Relaxed surfaces of Be3N (P6322)

Miller indices refer to the conventional cell with roughly a = 4.2 Å, c = 4.0 Å. A slab's termination, or an adsorbate's site, needn't be the most stable one. Unless it was free, the lattice is the bulk crystal's, which may come from another functional.

A (20-21) slab (84 Be and 28 N atoms), relaxed in r2SCAN with the first 42 atoms held:
112
Lattice="8.4961 0 0 2.124 8.7029 0 0 0 25.0892" pbc="T T F"
N 2.124 0.088 10.451
N 6.372 0.088 10.451
Be 2.826 3.292 10.58
Be 7.074 3.292 10.58
Be 3.546 0.977 10.878
Be 7.795 0.977 10.878
Be 4.969 7.379 11.145
Be 9.217 7.379 11.145
Be 1.422 5.079 11.413
Be 5.67 5.079 11.413
Be 0.702 2.764 11.711
Be 4.95 2.764 11.711
N 4.248 5.968 11.84
N 8.496 5.968 11.84
Be 1.403 0.464 11.979
Be 5.651 0.464 11.979
N 2.124 3.662 12.118
N 6.372 3.662 12.118
Be 2.826 6.866 12.247
Be 7.074 6.866 12.247
Be 3.546 4.551 12.545
Be 7.795 4.551 12.545
Be 2.845 2.25 12.812
Be 7.093 2.25 12.812
Be 5.67 8.653 13.08
Be 9.919 8.653 13.08
Be 4.95 6.338 13.378
Be 9.198 6.338 13.378
N 2.124 0.839 13.507
N 6.372 0.839 13.507
Be 1.403 4.037 13.646
Be 5.651 4.037 13.646
N 2.124 7.236 13.785
N 6.372 7.236 13.785
Be 0.702 1.737 13.914
Be 4.95 1.737 13.914
Be 3.546 8.125 14.212
Be 7.795 8.125 14.212
Be 2.845 5.824 14.479
Be 7.093 5.824 14.479
Be 3.546 3.524 14.747
Be 7.795 3.524 14.747
Be 5.919 5.592 6.79
Be 5.876 2.478 6.906
N 6.171 3.995 6.998
Be 1.799 5.229 6.957
Be 7.54 0.605 7.204
Be 1.538 2.393 7.21
Be 5.52 7.667 7.18
N 5.948 0.998 7.309
Be 7.985 8.074 7.296
N 0.456 1.332 7.405
N 6.883 6.781 7.37
N 1.977 3.829 7.503
Be 10.011 7.131 7.512
Be 7.524 4.212 7.742
Be 3.536 8.681 7.741
Be 3.833 6.493 7.83
Be 3.258 4.217 8.547
Be 8.197 6.27 8.471
Be 5.49 4.014 8.606
N 2.756 7.485 8.601
N 4.607 5.388 8.84
Be 5.996 6.609 8.929
Be 1.055 4.014 9.021
Be 6.086 1.223 9.077
Be 8.718 1.65 9.05
N 8.025 4.68 9.124
Be 5.408 8.656 9.121
Be 9.367 8.068 9.219
Be 2.286 1.582 9.541
Be 4.267 2.387 9.528
Be 1.918 6.333 9.465
N 5.833 2.74 9.606
N 1.192 2.665 9.945
Be 2.809 8.259 10.023
Be 7.068 7.945 10.245
Be 3.754 5.299 10.296
Be 7.543 5.696 10.379
N 0.185 0.615 15.048
Be 7.239 1.352 15.082
N 2.232 4.55 15.14
N 6.324 4.521 15.094
Be 3.023 1.402 15.242
N 4.5 2.411 15.372
Be 10.145 7.859 15.352
Be 9.124 5.055 15.543
Be 4.935 5.349 15.549
Be 6.01 7.862 15.456
Be 1.46 3.124 15.583
Be 5.995 3.047 15.838
Be 5.055 0.954 15.883
Be 0.918 0.429 16.596
Be 7.871 6.881 16.732
Be 3.704 6.955 16.779
N 2.166 7.557 16.981
Be 3.182 0.188 17.094
N 8.635 5.492 17.135
Be 4.254 2.256 17.221
N 4.399 5.474 17.157
N 6.39 7.484 17.23
Be 2.096 2.148 17.401
Be 8.441 2.325 17.382
Be 6.397 1.81 17.52
Be 3.163 4.365 17.522
Be 1.569 6.136 17.535
Be 7.497 0.025 17.575
Be 1.028 4.133 17.684
Be 7.462 4.433 17.742
Be 5.242 0.034 17.76
Be 5.32 4.129 17.773
Be 5.821 6.065 17.76

A (20-21) slab (42 Be and 14 N atoms), relaxed in r2SCAN with the first 21 atoms held:
56
Lattice="4.2481 0 0 2.124 8.7029 0 0 0 24.8214" pbc="T T F"
Be 2.826 4.319 10.61
N 2.124 7.523 10.739
Be 3.527 2.019 10.878
N 4.248 5.217 11.016
Be 4.95 8.421 11.145
Be 5.67 6.106 11.443
Be 4.969 3.806 11.711
Be 1.422 1.505 11.979
Be 2.826 7.893 12.277
N 4.248 2.394 12.406
Be 3.527 5.593 12.545
N 2.124 0.088 12.684
Be 2.826 3.292 12.812
Be 3.546 0.977 13.11
Be 4.969 7.379 13.378
Be 1.422 5.079 13.646
Be 0.702 2.764 13.944
N 4.248 5.968 14.073
Be 1.403 0.464 14.212
N 2.124 3.662 14.351
Be 2.826 6.866 14.479
N 1.338 0.685 7.122
Be 2.824 7.923 7.153
Be 2.751 0.06 7.46
Be 2.297 2.052 7.517
Be 4.412 6.191 7.522
N 5.609 7.326 7.638
Be 2.318 5.981 7.747
Be 1.342 3.993 7.87
Be 4.54 1.596 8.039
Be 3.435 4.151 8.074
N 2.333 5.034 9.19
Be 3.035 1.046 9.329
Be 5.084 7.521 9.261
Be 5.005 4.698 9.636
Be 1.44 2.548 9.735
N 0.356 1.321 9.792
Be 3.296 6.307 9.895
Be 3.152 8.553 9.887
Be 3.571 4.422 14.669
Be 2.528 2.036 14.931
Be 5.719 8.608 15.341
Be 4.978 6.696 15.4
Be 1.159 3.979 15.686
N 1.495 1.187 15.97
N 2.302 7.101 16.014
Be 4.352 1.951 16.109
Be 3.637 8.214 16.22
Be 2.743 1.12 17.059
N 1.553 4.382 17.219
Be 2.459 5.87 17.205
Be 5.441 7.572 17.199
Be 4.602 5.514 17.548
N 3.632 2.417 17.572
Be 3.01 3.907 17.568
Be 4.876 3.272 17.859

A (30-31) slab (54 Be and 18 N atoms), relaxed in r2SCAN with the first 28 atoms held:
72
Lattice="4.2481 0 0 2.124 12.3894 0 0 0 23.6768" pbc="T T F"
N 4.248 5.862 9.941
Be 3.527 2.673 10.234
Be 1.422 6.8 10.244
Be 3.546 10.936 10.223
N 2.124 11.874 10.526
Be 2.826 0.43 10.808
Be 4.969 4.556 10.819
Be 2.826 8.683 10.83
N 4.248 9.627 11.112
Be 1.422 2.312 11.394
Be 3.527 6.439 11.405
Be 5.67 10.565 11.415
N 4.248 3.25 11.697
Be 0.702 0.059 12.001
Be 2.826 4.195 11.979
Be 4.969 8.322 11.99
N 2.124 1.004 12.283
Be 3.546 1.942 12.586
Be 1.422 6.078 12.565
Be 3.527 10.205 12.576
N 4.248 7.016 12.868
Be 0.702 3.824 13.172
Be 2.826 7.961 13.15
Be 4.969 12.087 13.161
N 2.124 4.769 13.454
Be 1.403 1.581 13.747
Be 5.67 9.844 13.736
Be 3.546 5.707 13.757
N 2.086 0.557 6.605
Be 5.344 11.935 6.675
Be 3.044 1.831 6.801
N 4.208 2.87 6.895
Be 5.404 9.645 7.223
Be 1.039 1.685 7.378
Be 1.134 3.739 7.422
N 2.094 10.967 7.392
Be 2.985 6.216 7.529
Be 4.266 7.936 7.63
Be 3.327 12.081 7.722
N 2.142 4.896 7.958
Be 3.122 3.405 8.067
Be 3.195 9.857 8.113
Be 5.163 6.005 8.357
Be 2.068 8.059 8.464
Be 5.698 11.034 9.07
Be 2.081 1.822 9.191
Be 0.284 0.88 9.535
Be 3.622 7.217 9.455
N 2.153 9.51 9.492
Be 2.903 4.823 9.558
Be 4.869 8.962 9.718
N 4.294 10.767 13.858
Be 2.658 3.315 14.198
Be 5.139 7.794 14.205
Be 3.139 11.826 14.387
N 2.301 8.674 14.557
Be 3.512 9.791 15.007
Be 1.971 4.909 15.239
Be 4.304 2.695 15.418
N 3 6.19 15.508
Be 3.344 7.766 15.644
N 3.026 3.632 15.835
Be 1.817 0.713 15.975
Be 4.026 4.976 15.952
Be 5.425 8.839 16.025
Be 2.008 11.123 16.246
Be 1.632 6.642 16.297
Be 1.783 3.178 16.65
Be 4.272 10.906 16.647
N 0.879 1.915 16.671
N 5.136 12.207 16.779
Be 4.055 0.896 17.052

A (11-20) slab (60 Be and 20 N atoms), relaxed in r2SCAN with the first 32 atoms held:
80
Lattice="7.887 0 0 3.9435 7.3578 0 0 0 24.0594" pbc="T T F"
N 2.958 2.453 10.256
N 6.901 2.453 10.256
N 4.929 4.905 10.256
N 8.873 4.905 10.256
Be 1.972 1.215 10.958
Be 5.915 1.215 10.958
Be 1.972 3.679 10.977
Be 5.915 3.679 10.977
Be 5.915 6.143 10.958
Be 9.859 6.143 10.958
Be 0 0 11.66
Be 3.944 0 11.66
Be 3.944 2.464 11.679
Be 7.887 2.464 11.679
Be 3.944 4.894 11.679
Be 7.887 4.894 11.679
N 0.986 1.226 12.38
N 4.929 1.226 12.38
N 6.901 6.132 12.38
N 10.845 6.132 12.38
Be 1.972 0 13.101
Be 5.915 0 13.101
Be 1.972 2.464 13.082
Be 5.915 2.464 13.082
Be 5.915 4.894 13.082
Be 9.859 4.894 13.082
Be 3.944 1.215 13.803
Be 7.887 1.215 13.803
Be 3.944 3.679 13.784
Be 7.887 3.679 13.784
Be 3.944 6.143 13.803
Be 7.887 6.143 13.803
Be 9.387 4.172 6.844
Be 9.997 6.326 7.148
Be 5.395 1.142 7.211
N 3.691 1.371 7.401
Be 2.197 2.019 7.355
Be 7.981 2.638 7.361
Be 4.219 2.885 7.417
Be 7.352 0.51 7.52
Be 7.46 4.706 7.519
Be 3.367 4.754 7.496
N 3.89 6.265 7.461
Be 7.873 7.104 7.563
Be 5.306 6.997 7.733
N 0.865 1.28 7.965
N 6.685 6.098 8.043
Be 6.045 2.503 8.787
Be 9.658 5.079 8.887
Be 5.997 4.966 9.01
Be 3.958 1.543 9.149
Be 3.581 6.107 9.127
Be 5.704 0.095 9.15
Be 7.888 1.13 9.502
Be 3.826 3.786 9.47
Be 7.722 3.819 9.602
Be 7.742 6.329 9.565
N 6.969 2.43 14.309
N 2.922 2.544 14.35
N 8.81 4.888 14.473
N 5.215 4.274 14.926
Be 10.175 5.73 15.112
Be 5.717 2.762 15.316
Be 2.421 0.214 15.359
N 0.909 0.981 15.509
Be 4.749 0.376 15.585
Be 3.746 2.111 15.705
Be 1.785 2.333 15.704
Be 6.234 5.338 15.701
Be 4.245 6.887 15.724
Be 7.686 2.1 15.837
Be 8.452 4.246 16.013
Be 4.058 4.343 16.149
N 3.305 5.717 16.504
N 7.307 4.972 16.952
Be 7.645 6.541 17.014
Be 5.325 1.707 17.132
N 5.054 0.095 17.252
Be 6.881 3.508 17.258
Be 10.209 6.524 17.327

A (10-12) slab (36 Be and 12 N atoms), relaxed in r2SCAN with the first 19 atoms held:
48
Lattice="4.2481 0 0 0 8.348 0 0 0 23.5577" pbc="T T F"
N 0 4.49 9.896
Be 1.403 1.863 10.186
Be 0.721 6.037 10.186
N 0 7.583 10.475
Be 3.546 0.792 10.76
Be 2.826 4.966 10.76
Be 0.702 3.865 11.35
Be 1.422 8.039 11.35
N 2.124 1.248 11.634
Be 2.845 2.794 11.924
Be 3.527 6.968 11.924
N 2.124 4.341 12.213
Be 0.702 1.723 12.498
Be 1.422 5.897 12.498
Be 2.826 0.623 13.088
Be 3.546 4.797 13.088
N 0 6.353 13.372
Be 1.403 3.726 13.662
Be 0.721 7.9 13.662
Be 2.228 4.105 6.62
Be 0.03 3.684 6.849
Be 3.825 5.694 7.007
N 1.018 4.976 7.242
Be 4.091 8.345 7.429
Be 2.091 0.024 7.61
Be 2.972 2.082 7.564
N 3.13 7.046 7.562
Be 1.724 6.294 7.934
Be 0.888 1.897 8.032
Be 1.148 4.199 8.763
N 2.043 2.798 8.954
Be 3.576 3.08 9.343
Be 0.958 8.159 9.278
Be 2.884 7.231 9.437
N 4.172 1.074 13.934
Be 3.703 2.713 14.375
Be 2.654 7.103 14.628
Be 1.305 1.639 14.655
Be 0.247 6.042 15.03
N 0.94 3.347 15.259
Be 3.12 0.686 15.377
Be 2.08 4.622 15.502
N 1.68 6.211 15.714
N 3.75 7.563 15.878
Be 3.906 4.002 16.046
Be 1.078 7.723 15.982
Be 2.249 2.64 16.077
Be 3.068 6.198 16.473
